Relaxed point defects in CdIn2Se4 (R-3m)

Each is one defect in a periodic cell, named by the atoms that it adds and removes. Nearby atoms may have rearranged, and its site needn't be the most stable one. Unless it was free, the lattice is the bulk crystal's, which may come from another functional.

One Se vacancy (Cd7In14Se27, charge +2), relaxed in r2SCAN+rVV10:
48
Lattice="-10.2969 3.567 0 -2.0594 10.7009 0 0 -4.756 -13.3399" pbc="T T T"
Cd -2.087 -1.372 -12.859
Cd -4.26 2.483 -12.866
Cd -10.129 6.02 -12.902
Se -8.256 -0.013 -11.947
Se -4.168 0.003 -11.896
Se -10.268 3.53 -11.923
Se -2.029 3.598 -11.894
Se -6.377 3.677 -11.856
Se -8.048 7.252 -11.858
Se -4.117 6.907 -11.809
In -4.123 0.021 -9.368
In -8.131 0.062 -9.447
In -2.058 3.465 -9.373
In -10.283 3.559 -9.399
In -6.207 3.614 -9.355
In -8.22 7.154 -9.36
In -4.221 7.176 -9.32
Se -2.036 5.946 -8.277
Se -2.06 -1.145 -8.197
Se -8.254 2.379 -8.192
Se -4.157 2.394 -8.2
Se -10.274 5.932 -8.21
Se -8.228 9.529 -8.186
Se -6.213 5.946 -8.111
In -2.043 5.928 -5.468
Se -2.056 3.359 -5.251
Se -4.253 7.235 -5.225
Se -10.113 10.785 -5.243
Se -10.29 3.58 -5.106
Se -6.184 3.552 -5.095
Se -8.213 7.125 -5.098
Se -4.107 -0.004 -5.044
In -8.273 2.38 -3.921
In -4.148 2.382 -3.891
In -6.163 5.903 -3.918
In -10.26 5.961 -3.917
In -8.227 9.474 -3.897
In -4.08 9.543 -3.886
Se -4.021 2.47 -1.386
Se -6.003 5.987 -1.418
Se -10.422 6.065 -1.419
Se -4.075 9.375 -1.382
Se -8.384 9.525 -1.396
Se -10.35 12.937 -1.419
Cd -10.28 3.631 -0.165
Cd -6.249 3.57 -0.153
Cd -8.2 7.055 -0.157
Cd -6.187 10.693 -0.229

One Se vacancy (Cd7In14Se27, charge -2), relaxed in r2SCAN+rVV10:
48
Lattice="-10.2969 3.567 0 -2.0594 10.7009 0 0 -4.756 -13.3399" pbc="T T T"
Cd -6.14 -1.184 -13.316
Cd -1.977 -1.213 -13.275
Cd -8.203 2.348 -13.329
Cd -4.05 2.421 -13.324
Cd -6.074 5.925 -13.25
Cd -12.276 9.528 -13.168
Se -8.127 0.046 -11.883
Se -4.063 -0.006 -11.927
Se -6.141 3.543 -11.888
Se -2 3.532 -11.882
Se -10.247 3.607 -11.886
Se -8.182 7.126 -11.905
Se -4.041 7.134 -11.828
In -4.182 -0.192 -9.402
In -10.447 3.694 -9.351
In -2.491 3.892 -9.357
In -8.311 7.159 -9.36
In -8.746 0.122 -9.313
In -6.228 3.625 -9.349
In -3.484 6.671 -9.321
Se -2.041 -1.405 -8.336
Se -4.263 2.198 -8.254
Se -6.115 6.049 -8.326
Se -10.551 6.153 -8.324
Se -8.453 9.576 -8.321
Se -8.325 2.616 -8.197
Se -4.122 -0.01 -5.165
Se -6.161 3.549 -5.152
Se -10.312 3.574 -5.166
Se -8.229 7.124 -5.186
Se -4.089 7.128 -5.173
Se -10.31 10.686 -5.159
Se -2.081 3.576 -5.15
In -8.252 2.381 -3.969
In -6.167 5.938 -3.981
In -10.298 5.954 -3.967
In -8.238 9.489 -3.963
In -4.129 9.507 -3.956
In -4.124 2.354 -3.928
In -2.066 5.941 -3.929
Se -8.205 2.398 -1.47
Se -10.256 5.923 -1.469
Se -6.103 5.955 -1.479
Se -8.165 9.499 -1.457
Se -4.042 9.539 -1.461
Se -4.072 2.356 -1.426
Se -2.005 5.923 -1.435
Cd -10.224 10.717 -0.013

One Cd vacancy (Cd6In14Se28, charge -2), relaxed in r2SCAN+rVV10:
48
Lattice="-10.2969 3.567 0 -2.0594 10.7009 0 0 -4.756 -13.3399" pbc="T T T"
Cd -2.016 -1.294 -13.324
Cd -6.303 -1.166 -13.322
Cd -4.042 2.463 -13.338
Se -4.121 -0.003 -11.953
Se -8.402 -0.068 -11.936
Se -6.214 3.524 -11.917
Se -10.312 3.638 -11.907
Se -2.056 3.747 -11.949
Se -3.969 7.045 -11.942
Se -8.178 7.12 -11.919
In -8.223 0.014 -9.471
In -4.115 0.002 -9.455
In -2.054 3.565 -9.483
In -4.127 7.145 -9.475
In -10.293 3.574 -9.407
In -6.176 3.572 -9.418
In -8.233 7.14 -9.421
Se -2.07 -1.181 -8.232
Se -8.236 2.382 -8.216
Se -4.116 2.37 -8.241
Se -6.178 5.949 -8.222
Se -2.061 5.948 -8.232
Se -10.296 5.958 -8.222
Se -8.228 9.521 -8.234
Se -4.121 -0.013 -5.111
Se -10.287 3.559 -5.114
Se -6.168 3.558 -5.123
Se -2.052 3.551 -5.124
Se -8.231 7.137 -5.103
Se -4.109 7.123 -5.129
Se -10.277 10.688 -5.114
In -8.22 2.36 -3.872
In -4.112 2.367 -3.923
In -10.295 5.943 -3.863
In -6.172 5.935 -3.928
In -2.053 5.932 -3.936
In -8.233 9.506 -3.888
In -4.124 9.492 -3.878
Se -4.176 2.395 -1.425
Se -8.381 2.472 -1.406
Se -10.302 5.767 -1.394
Se -2.041 5.879 -1.436
Se -6.141 5.99 -1.429
Se -8.233 9.52 -1.39
Se -3.953 9.583 -1.412
Cd -8.316 7.054 -0.014
Cd -6.049 10.683 -0.018
Cd -10.34 10.815 -0.019

One Cd vacancy (Cd6In14Se28, charge -1, atomic moments summing to 0.7 μB), relaxed in r2SCAN+rVV10:
48
Lattice="-10.2969 3.567 0 -2.0594 10.7009 0 0 -4.756 -13.3399" pbc="T T T"
Cd -2.003 -1.307 -13.328
Cd -6.288 -1.133 -13.31
Cd -8.312 2.306 -13.337
Se -4.095 -0.004 -11.952
Se -2.071 3.789 -11.956
Se -8.426 -0.071 -11.923
Se -6.205 3.517 -11.921
Se -10.323 3.646 -11.914
Se -3.966 7.014 -11.931
Se -8.178 7.141 -11.937
In -2.059 3.572 -9.474
In -8.226 0.021 -9.447
In -4.115 0.005 -9.444
In -10.295 3.572 -9.404
In -6.178 3.573 -9.416
In -8.241 7.146 -9.425
In -4.118 7.135 -9.443
Se -2.071 -1.186 -8.234
Se -8.239 2.389 -8.214
Se -4.116 2.375 -8.244
Se -2.058 5.944 -8.218
Se -10.303 5.961 -8.236
Se -6.19 5.952 -8.231
Se -8.231 9.522 -8.237
Se -4.119 -0.015 -5.108
Se -2.046 3.548 -5.109
Se -10.29 3.564 -5.126
Se -6.158 3.555 -5.115
Se -8.234 7.134 -5.101
Se -4.11 7.118 -5.129
Se -10.277 10.694 -5.112
In -8.23 2.372 -3.902
In -4.107 2.362 -3.92
In -10.29 5.936 -3.871
In -6.173 5.933 -3.931
In -2.051 5.936 -3.941
In -8.234 9.503 -3.9
In -4.122 9.487 -3.898
Se -4.174 2.373 -1.408
Se -8.385 2.502 -1.415
Se -10.283 5.725 -1.388
Se -2.028 5.869 -1.431
Se -6.147 5.997 -1.426
Se -8.257 9.518 -1.392
Se -3.926 9.584 -1.422
Cd -4.042 7.208 -0.01
Cd -6.063 10.648 -0.033
Cd -10.35 10.825 -0.017

One In vacancy (Cd7In13Se28, charge -3), relaxed in r2SCAN+rVV10:
48
Lattice="-10.2969 3.567 0 -2.0594 10.7009 0 0 -4.756 -13.3399" pbc="T T T"
Cd -6.123 -1.193 -13.296
Cd -8.23 2.43 -13.302
Cd -6.16 5.955 -13.266
Cd -2.084 5.935 -13.247
Se -2.06 -3.449 -11.877
Se -4.073 0.021 -11.898
Se -6.082 3.529 -11.907
Se -2.063 3.549 -11.856
Se -10.312 3.602 -11.898
Se -8.305 7.091 -11.907
Se -8.22 0.015 -11.827
In -4.132 -0.003 -9.404
In -10.307 3.57 -9.405
In -6.191 3.557 -9.413
In -2.079 3.573 -9.358
In -8.247 7.129 -9.413
In -4.124 7.136 -9.379
In -8.256 -0.005 -9.322
Se -2.07 -1.178 -8.181
Se -8.247 2.395 -8.176
Se -4.151 2.368 -8.178
Se -10.3 5.944 -8.185
Se -6.196 5.932 -8.207
Se -8.241 9.49 -8.179
Se -2.089 5.951 -8.144
Se -4.121 -0.036 -5.055
Se -2.049 3.538 -5.125
Se -4.093 7.092 -5.092
Se -10.342 10.676 -5.074
Se -10.266 3.521 -5.037
Se -6.175 3.575 -5.035
Se -8.267 7.103 -5.038
In -4.025 2.403 -3.983
In -4.117 9.377 -3.97
In -8.34 9.545 -3.974
In -8.218 2.249 -3.923
In -10.408 5.954 -3.944
In -6.094 6 -3.947
Se -2.043 5.97 -1.724
Se -4.115 2.348 -1.441
Se -8.217 2.441 -1.39
Se -10.253 5.905 -1.407
Se -6.218 5.942 -1.409
Se -8.187 9.526 -1.436
Se -4.123 9.557 -1.428
Cd -2.033 3.749 -0.303
Cd -3.965 7.062 -0.284
Cd -10.434 10.64 -0.268

One In vacancy (Cd7In13Se28, charge -2, atomic moments summing to 0.7 μB), relaxed in r2SCAN+rVV10:
48
Lattice="-10.2969 3.567 0 -2.0594 10.7009 0 0 -4.756 -13.3399" pbc="T T T"
Cd -6.138 -1.206 -13.295
Cd -8.239 2.411 -13.304
Cd -6.159 5.952 -13.268
Cd -2.085 5.942 -13.245
Se -2.059 -3.45 -11.886
Se -4.083 0.01 -11.887
Se -6.084 3.533 -11.909
Se -10.304 3.605 -11.907
Se -2.048 3.554 -11.858
Se -8.294 7.081 -11.911
Se -8.217 0.015 -11.839
In -4.126 -0.002 -9.383
In -10.305 3.575 -9.403
In -6.178 3.561 -9.4
In -8.242 7.128 -9.408
In -4.118 7.143 -9.377
In -8.249 -0.002 -9.325
In -2.07 3.575 -9.35
Se -2.062 -1.178 -8.183
Se -8.245 2.399 -8.191
Se -4.142 2.371 -8.178
Se -10.296 5.945 -8.186
Se -6.188 5.936 -8.212
Se -2.084 5.954 -8.155
Se -8.24 9.49 -8.184
Se -4.114 -0.038 -5.058
Se -2.053 3.596 -5.086
Se -4.055 7.072 -5.072
Se -10.362 10.669 -5.06
Se -10.273 3.531 -5.046
Se -6.17 3.57 -5.043
Se -8.253 7.108 -5.047
In -4.022 2.4 -3.999
In -10.404 5.962 -3.973
In -6.087 5.997 -3.969
In -4.114 9.372 -3.988
In -8.342 9.547 -3.992
In -8.219 2.257 -3.947
Se -2.074 5.98 -1.707
Se -4.118 2.338 -1.445
Se -8.239 2.443 -1.405
Se -10.281 5.928 -1.422
Se -6.209 5.932 -1.417
Se -8.201 9.513 -1.442
Se -4.114 9.517 -1.43
Cd -2.057 3.728 -0.264
Cd -10.42 10.65 -0.26
Cd -4.009 7.063 -0.198

One interstitial Se atom (Cd7In14Se29, charge -2), loosely relaxed in r2SCAN+rVV10:
50
Lattice="-10.2969 3.567 0 -2.0594 10.7009 0 0 -4.756 -13.3399" pbc="T T T"
Cd -10.335 5.989 -13.332
Cd -6.195 5.987 -13.073
Cd -6.181 -1.249 -13.019
Cd -2.163 -1.178 -12.956
Se -8.389 0.071 -12.089
Se -6.207 3.42 -12.115
Se -10.191 3.619 -12.036
Se -2.126 3.591 -11.908
Se -4.192 0.058 -11.692
Se -8.285 7.09 -11.69
Se -4.126 7.124 -11.692
In -8.748 0.125 -9.603
In -6.101 3.083 -9.621
In -10.043 3.925 -9.547
In -2.117 3.572 -9.386
In -4.077 -0.242 -9.12
In -4.45 7.152 -9.12
In -8.101 7.334 -9.11
Se -6.306 5.315 -8.465
Se -8.736 9.877 -8.491
Se -1.602 -0.931 -8.413
Se -8.301 2.374 -8.357
Se -4.059 2.241 -8.19
Se -2.283 5.924 -8.196
Se -10.278 6.139 -8.18
Se -6.209 8.276 -7.434
Se -4.066 0.055 -5.116
Se -6.128 3.447 -5.131
Se -10.227 3.516 -5.147
Se -2.096 3.531 -5.091
Se -8.247 7.069 -5.123
Se -4.054 7.077 -5.125
Se -10.297 10.647 -5.14
In -10.309 5.89 -3.951
In -6.151 5.854 -4.03
In -8.187 9.488 -4.007
In -4.076 9.488 -3.994
In -8.195 2.303 -3.922
In -2.037 5.898 -3.889
In -4.099 2.346 -3.771
Se -6.16 5.793 -1.531
Se -10.48 5.976 -1.46
Se -4.194 9.533 -1.486
Se -8.208 9.595 -1.506
Se -8.205 2.382 -1.418
Se -2.065 5.867 -1.385
Se -4.134 2.38 -1.265
Cd -8.255 7.117 -0.377
Cd -0.071 -0.009 -0.112
Cd -4.122 7.107 -0.135

One interstitial Cd atom (Cd8In14Se28, charge +2), loosely relaxed in r2SCAN+rVV10:
50
Lattice="-10.2969 3.567 0 -2.0594 10.7009 0 0 -4.756 -13.3399" pbc="T T T"
Cd -6.265 -1.181 -13.277
Cd -8.151 2.368 -13.32
Cd -4.148 2.453 -13.274
Cd -6.21 5.919 -13.289
Cd -10.256 5.966 -13.297
Cd -12.314 9.43 -13.317
Se -8.298 0.023 -11.868
Se -2.044 3.51 -11.859
Se -8.217 7.167 -11.862
Se -10.135 3.63 -11.764
Se -6.187 3.589 -11.809
Se -4.104 6.952 -11.755
Se -4.301 0.105 -11.735
Cd -2.087 -1.181 -11.648
In -8.276 -0.002 -9.355
In -8.234 7.167 -9.351
In -2.053 3.55 -9.346
In -6.185 3.578 -9.302
In -4.241 0.085 -9.189
In -10.185 3.632 -9.218
In -4.132 7.009 -9.209
Se -2.07 -1.179 -8.277
Se -8.205 2.336 -8.103
Se -4.116 2.453 -8.08
Se -6.247 5.938 -8.097
Se -2.035 5.901 -8.107
Se -10.287 6 -8.112
Se -8.313 9.504 -8.112
Se -10.317 3.496 -5.163
Se -4.138 -0.056 -5.132
Se -6.218 3.6 -5.134
Se -8.182 7.144 -5.126
Se -4.157 7.169 -5.133
Se -10.25 10.703 -5.144
Se -2.062 3.557 -5.013
In -10.212 5.872 -4.057
In -4.216 2.32 -4.026
In -2.063 6.042 -4.032
In -8.248 2.366 -3.949
In -6.162 5.944 -3.893
In -8.255 9.486 -3.897
In -4.138 9.521 -3.9
Se -4.279 2.308 -1.48
Se -10.116 5.835 -1.512
Se -2.068 6.118 -1.486
Se -8.226 2.347 -1.439
Cd -2.031 3.552 -1.443
Se -6.115 5.92 -1.379
Se -8.252 9.478 -1.383
Se -4.129 9.563 -1.386

One interstitial In atom (Cd7In15Se28, charge +3), relaxed in r2SCAN+rVV10:
50
Lattice="-10.2969 3.567 0 -2.0594 10.7009 0 0 -4.756 -13.3399" pbc="T T T"
Cd -6.278 -1.211 -13.308
Cd -10.281 5.992 -13.319
Se -8.277 0.03 -11.875
Se -2.065 3.532 -11.869
Se -8.22 7.144 -11.866
Se -6.181 3.586 -11.801
Se -4.254 0.084 -11.738
Se -10.146 3.62 -11.734
Se -4.114 6.983 -11.742
In -2.062 -1.184 -11.41
In -8.29 -0.009 -9.364
In -2.033 3.531 -9.36
In -8.223 7.184 -9.358
In -6.181 3.576 -9.29
In -4.341 0.149 -9.167
In -10.077 3.691 -9.159
In -4.131 6.881 -9.169
Se -2.069 -1.18 -8.532
Se -8.177 2.31 -8.069
Se -4.101 2.477 -8.057
Se -6.272 5.928 -8.065
Se -2.013 5.872 -8.084
Se -10.27 6.034 -8.08
Se -8.332 9.504 -8.092
Se -10.329 3.505 -5.177
Se -4.137 -0.054 -5.138
Se -6.209 3.6 -5.133
Se -8.188 7.14 -5.113
Se -4.152 7.179 -5.137
Se -10.253 10.695 -5.146
Se -2.064 3.559 -4.998
In -4.214 2.318 -4.022
In -8.253 2.368 -3.982
In -10.221 5.871 -4.045
In -2.064 6.042 -4.029
In -6.157 5.946 -3.905
In -8.251 9.488 -3.904
In -4.139 9.527 -3.908
Se -8.232 2.349 -1.468
Se -4.286 2.298 -1.471
Se -10.131 5.852 -1.493
Se -2.074 6.116 -1.476
Cd -2.053 3.554 -1.419
Se -6.097 5.899 -1.386
Se -8.291 9.466 -1.384
Se -4.13 9.596 -1.389
Cd -8.119 7.11 -0.031
Cd -4.155 7.24 -0.003
Cd -6.246 10.646 -0.002
Cd -12.293 14.2 -0.013

One interstitial In atom (Cd7In15Se28, charge +1), relaxed in r2SCAN+rVV10:
50
Lattice="-10.2969 3.567 0 -2.0594 10.7009 0 0 -4.756 -13.3399" pbc="T T T"
Cd -8.223 2.392 -13.222
Se -2.078 3.596 -11.975
Se -8.228 -0.022 -11.909
Se -10.337 3.554 -11.88
Se -6.137 3.578 -11.9
Se -4.113 0.187 -11.8
Se -3.957 6.976 -11.822
Se -8.415 7.064 -11.832
In -4.096 -2.381 -11.04
In -2.06 3.59 -9.459
In -8.27 0.005 -9.391
In -10.3 3.597 -9.355
In -6.174 3.561 -9.379
In -4.131 0.046 -9.195
In -4.183 7.148 -9.194
In -8.211 7.167 -9.217
Se -8.243 2.375 -8.227
Se -4.095 2.465 -8.168
Se -2.059 5.924 -8.189
Se -10.346 5.973 -8.192
Se -2 -1.107 -8.063
Se -8.324 9.594 -8.086
Se -6.221 5.827 -8.043
Se -10.27 3.574 -5.182
Se -8.235 7.133 -5.161
Se -4.119 7.111 -5.165
Se -10.297 10.682 -5.158
Se -4.144 0.036 -5.1
Se -6.122 3.533 -5.095
Se -2.086 3.52 -5.09
In -4.11 9.503 -4.051
In -8.239 2.368 -4.01
In -10.283 5.932 -3.975
In -6.189 5.934 -3.981
In -2.052 5.931 -4.001
In -8.251 9.495 -3.955
In -4.118 2.363 -3.831
Se -10.199 5.93 -1.463
Se -2.141 5.879 -1.488
Se -6.194 6.015 -1.464
Se -4.095 9.615 -1.537
Se -10.22 12.983 -1.503
Se -8.297 9.464 -1.44
Se -4.118 2.373 -1.284
Cd -10.168 3.525 -0.186
Cd -4.114 7.266 -0.189
Cd -1.932 3.522 -0.088
Cd -6.24 3.659 -0.111
Cd -10.415 10.61 -0.106
Cd -6.232 10.597 -0.095

One interstitial In atom (Cd7In15Se28, charge +2, atomic moments summing to 0.6 μB), relaxed in r2SCAN+rVV10:
50
Lattice="-10.2969 3.567 0 -2.0594 10.7009 0 0 -4.756 -13.3399" pbc="T T T"
Cd -8.214 2.389 -13.11
Se -2.057 3.573 -11.971
Se -8.237 -0.052 -11.899
Se -10.362 3.559 -11.891
Se -6.102 3.606 -11.9
Se -8.395 7.083 -11.754
Se -4.137 0.186 -11.741
Se -3.98 7.023 -11.749
In -4.104 -2.363 -11.236
In -2.075 3.576 -9.45
In -8.236 -0.002 -9.377
In -10.323 3.565 -9.365
In -6.185 3.593 -9.38
In -4.143 0.087 -9.157
In -8.293 7.123 -9.166
In -4.106 7.12 -9.153
Se -8.245 2.382 -8.235
Se -10.397 5.921 -8.158
Se -2.009 5.896 -8.157
Se -2.041 -1.144 -8.085
Se -4.119 2.496 -8.138
Se -6.212 5.892 -8.081
Se -8.294 9.554 -8.088
Se -10.264 3.57 -5.18
Se -8.236 7.136 -5.157
Se -4.122 7.129 -5.167
Se -10.293 10.683 -5.169
Se -4.146 0.046 -5.071
Se -2.086 3.516 -5.069
Se -6.123 3.553 -5.076
In -8.236 2.363 -4.022
In -10.277 5.927 -3.974
In -2.057 5.942 -4.023
In -6.185 5.956 -3.973
In -8.261 9.496 -3.956
In -4.102 9.516 -4.049
In -4.122 2.375 -3.819
Se -10.122 5.889 -1.46
Se -2.163 5.887 -1.503
Se -6.199 6.081 -1.455
Se -4.074 9.641 -1.527
Se -10.206 12.948 -1.506
Se -8.338 9.413 -1.439
Se -4.125 2.38 -1.248
Cd -10.142 3.491 -0.189
Cd -1.858 3.515 -0.228
Cd -6.279 3.72 -0.208
Cd -4.103 7.289 -0.207
Cd -6.268 10.551 -0.203
Cd -10.424 10.586 -0.131

Cd in place of one Se atom (Cd8In14Se27, charge +2), relaxed in r2SCAN+rVV10:
49
Lattice="-10.2969 3.567 0 -2.0594 10.7009 0 0 -4.756 -13.3399" pbc="T T T"
Cd -2.094 -1.37 -13.018
Cd -4.428 2.502 -12.837
Cd -10.018 5.946 -12.801
Se -8.214 0.037 -11.998
Se -2.041 3.559 -12.018
Se -4.103 0.033 -11.907
Se -10.276 3.459 -11.935
Se -4.127 6.921 -11.886
Se -6.474 3.719 -11.826
Se -8.057 7.316 -11.795
In -8.214 -0.027 -9.475
In -4.119 -0.028 -9.368
In -10.294 3.511 -9.399
In -2.051 3.519 -9.441
In -4.127 7.069 -9.364
In -6.215 3.573 -9.315
In -8.21 7.136 -9.279
Se -4.108 2.371 -8.252
Se -10.316 5.903 -8.252
Se -2.02 5.887 -8.287
Se -2.062 -1.233 -8.237
Se -8.264 2.313 -8.215
Se -8.249 9.538 -8.192
Se -6.173 5.929 -8.121
Se -10.299 3.587 -5.179
Se -4.082 7.109 -5.231
Se -10.307 10.688 -5.224
Se -4.138 0.037 -5.124
Se -6.137 3.59 -5.138
Se -2.066 3.628 -5.129
Se -8.229 7.162 -5.114
In -8.217 2.359 -4.096
In -4.138 9.472 -4.093
In -10.312 5.957 -4.012
In -6.13 5.991 -4.008
In -8.29 9.562 -3.98
In -4.093 2.404 -3.947
In -2.048 5.926 -3.81
Cd -2.027 7.534 -1.645
Se -6.026 5.982 -1.469
Se -10.429 6.06 -1.492
Se -4.048 9.392 -1.526
Se -10.342 12.973 -1.53
Se -4.073 2.434 -1.416
Se -8.347 9.567 -1.437
Cd -8.223 7.082 -0.282
Cd -6.169 3.633 -0.055
Cd -10.248 3.692 -0.124
Cd -6.228 10.725 -0.125

Cd in place of one Se atom (Cd8In14Se27, charge -2), loosely relaxed in r2SCAN+rVV10:
49
Lattice="-10.2969 3.567 0 -2.0594 10.7009 0 0 -4.756 -13.3399" pbc="T T T"
Cd -2.038 -1.266 -13.26
Cd -10.333 5.99 -13.28
Cd -6.156 5.957 -13.289
Cd -4.131 2.421 -13.247
Cd -12.34 9.502 -13.171
Se -8.19 0.037 -11.951
Se -4.143 -0.008 -11.959
Se -10.281 3.57 -11.922
Se -6.224 3.584 -11.914
Se -8.246 7.15 -11.935
Se -2.057 3.544 -11.773
Se -4.133 7.143 -11.785
In -8.508 -0.244 -9.371
In -4.207 0.075 -9.447
In -10.207 3.489 -9.394
In -6.17 3.65 -9.372
In -8.231 7.157 -9.4
In -1.912 3.657 -9.17
In -3.939 7.313 -9.183
Se -8.153 2.303 -8.303
Se -6.205 6.033 -8.258
Se -8.187 9.497 -8.252
Se -2.114 -0.903 -8.212
Se -4.185 2.378 -8.244
Se -10.154 5.81 -8.21
Cd -2.293 5.847 -7.597
Se -4.131 -0.019 -5.158
Se -6.195 3.535 -5.191
Se -10.325 3.562 -5.174
Se -2.093 3.618 -5.159
Se -8.25 7.118 -5.184
Se -4.067 7.114 -5.16
Se -10.365 10.631 -5.185
In -8.272 2.358 -4.01
In -4.15 2.357 -3.96
In -10.314 5.945 -3.976
In -6.194 5.917 -3.993
In -8.247 9.475 -3.976
In -4.126 9.508 -3.93
In -2.073 5.938 -3.838
Se -8.274 2.365 -1.507
Se -4.122 2.374 -1.454
Se -10.315 5.9 -1.478
Se -6.17 5.968 -1.491
Se -8.265 9.538 -1.477
Se -2.082 5.922 -1.359
Se -4.089 9.532 -1.415
Cd -6.222 3.576 -0.032
Cd -8.264 7.131 -0.043

Cd in place of one Se atom (Cd8In14Se27, charge -4), relaxed in r2SCAN+rVV10:
49
Lattice="-10.2969 3.567 0 -2.0594 10.7009 0 0 -4.756 -13.3399" pbc="T T T"
Cd -6.239 -1.218 -13.283
Cd -10.34 5.942 -13.322
Cd -8.283 2.283 -13.216
Cd -2.108 5.89 -13.098
Se -4.119 -0.02 -11.98
Se -2.134 3.427 -11.925
Se -10.336 3.532 -11.903
Se -6.223 3.567 -11.892
Se -8.272 7.098 -11.905
Se -4.213 7.11 -11.878
Se -8.244 -0.051 -11.772
In -4.097 0.035 -9.462
In -10.259 3.541 -9.359
In -6.182 3.639 -9.355
In -8.292 7.135 -9.363
In -2.12 3.949 -9.331
In -3.772 7.013 -9.257
In -8.471 -0.194 -9.152
Se -2.087 -1.06 -8.25
Se -4.185 2.355 -8.287
Se -10.331 5.903 -8.294
Se -6.22 6.018 -8.283
Se -8.113 9.498 -8.264
Se -8.179 2.398 -8.247
Cd -2.026 5.935 -7.338
Se -2.063 3.705 -5.299
Se -3.943 7.078 -5.327
Se -4.119 -0.025 -5.179
Se -10.296 3.578 -5.13
Se -6.198 3.668 -5.107
Se -8.31 7.183 -5.113
Se -10.208 10.767 -5.077
In -4.092 2.416 -4.03
In -10.381 5.974 -3.965
In -1.975 5.978 -3.959
In -6.127 6.117 -3.971
In -4.136 9.436 -4.032
In -8.211 2.47 -3.921
In -8.188 9.53 -3.908
Se -4.169 2.354 -1.494
Se -2.088 5.89 -1.48
Se -4.112 9.51 -1.516
Se -8.304 2.389 -1.42
Se -10.294 5.862 -1.444
Se -6.266 5.901 -1.433
Se -8.268 9.453 -1.407
Cd -4.205 7.139 -0.052
Cd -2.061 3.456 -0.012
Cd -6.186 10.685 -0.017

Cd in place of one Se atom (Cd8In14Se27, charge -1, atomic moments summing to 0.6 μB), loosely relaxed in r2SCAN+rVV10:
49
Lattice="-10.2969 3.567 0 -2.0594 10.7009 0 0 -4.756 -13.3399" pbc="T T T"
Cd -4.136 2.421 -13.266
Cd -6.133 5.972 -13.315
Cd -2.045 -1.248 -13.213
Cd -12.327 9.552 -13.171
Se -4.144 0.004 -11.954
Se -8.232 7.155 -11.962
Se -8.175 0.032 -11.885
Se -10.276 3.592 -11.923
Se -6.213 3.588 -11.917
Se -2.033 3.561 -11.855
Se -4.136 7.129 -11.734
In -4.1 0.037 -9.446
In -10.247 3.477 -9.405
In -6.206 3.551 -9.389
In -8.269 7.131 -9.442
In -8.297 -0.291 -9.308
In -1.982 3.625 -9.31
In -4.153 7.107 -9.141
Se -8.214 2.286 -8.27
Se -2.084 -1.058 -8.205
Se -4.141 2.378 -8.246
Se -10.243 5.851 -8.244
Se -6.35 5.904 -8.202
Se -8.057 9.439 -8.218
Cd -2.172 5.93 -7.66
Se -4.126 0.018 -5.157
Se -10.338 3.6 -5.166
Se -6.192 3.56 -5.185
Se -2.085 3.663 -5.155
Se -8.261 7.137 -5.175
Se -10.378 10.668 -5.186
Se -4.099 7.155 -5.134
In -8.277 2.394 -4.01
In -4.152 2.387 -3.957
In -6.209 5.936 -3.981
In -10.313 5.97 -3.954
In -8.254 9.508 -3.988
In -4.137 9.55 -3.914
In -2.09 5.98 -3.832
Se -8.283 2.388 -1.507
Se -4.115 2.405 -1.454
Se -6.175 5.978 -1.477
Se -8.227 9.529 -1.487
Se -10.329 5.929 -1.448
Se -2.079 5.93 -1.355
Se -4.078 9.545 -1.405
Cd -6.237 3.586 -0.055
Cd -8.257 7.128 -0.029
Cd -10.285 10.732 -0.023

Cd in place of one Se atom (Cd8In14Se27, charge -3, atomic moments summing to 0.6 μB), loosely relaxed in r2SCAN+rVV10:
49
Lattice="-10.2969 3.567 0 -2.0594 10.7009 0 0 -4.756 -13.3399" pbc="T T T"
Cd -2.061 -1.304 -13.307
Cd -6.247 -1.208 -13.329
Cd -8.291 2.312 -13.279
Cd -6.184 5.929 -13.331
Cd -10.341 5.958 -13.315
Cd -2.096 5.899 -13.104
Se -4.139 -0.025 -11.98
Se -10.323 3.547 -11.911
Se -6.223 3.559 -11.914
Se -8.266 7.114 -11.924
Se -8.225 -0.024 -11.842
Se -2.1 3.465 -11.847
Se -4.19 7.115 -11.815
In -4.132 0.047 -9.466
In -10.222 3.509 -9.376
In -6.164 3.646 -9.376
In -8.258 7.138 -9.387
In -8.44 -0.208 -9.227
In -2.022 3.78 -9.238
In -3.871 7.156 -9.194
Se -8.147 2.363 -8.272
Se -4.193 2.351 -8.267
Se -10.24 5.852 -8.254
Se -6.222 6.012 -8.263
Se -8.113 9.482 -8.253
Se -2.09 -0.981 -8.229
Cd -2.122 5.902 -7.485
Se -4.117 0.004 -5.17
Se -10.295 3.6 -5.151
Se -6.192 3.603 -5.165
Se -2.072 3.68 -5.233
Se -4.039 7.14 -5.217
Se -10.298 10.707 -5.161
Se -8.258 7.171 -5.148
In -8.235 2.414 -3.969
In -4.115 2.409 -3.998
In -10.331 5.992 -3.965
In -6.168 5.999 -3.986
In -4.115 9.525 -3.976
In -2.038 5.984 -3.917
In -8.221 9.534 -3.949
Se -8.306 2.379 -1.463
Se -4.156 2.357 -1.478
Se -10.311 5.868 -1.453
Se -6.223 5.933 -1.467
Se -4.107 9.52 -1.461
Se -2.087 5.895 -1.434
Se -8.273 9.481 -1.446
Cd -4.165 7.143 0
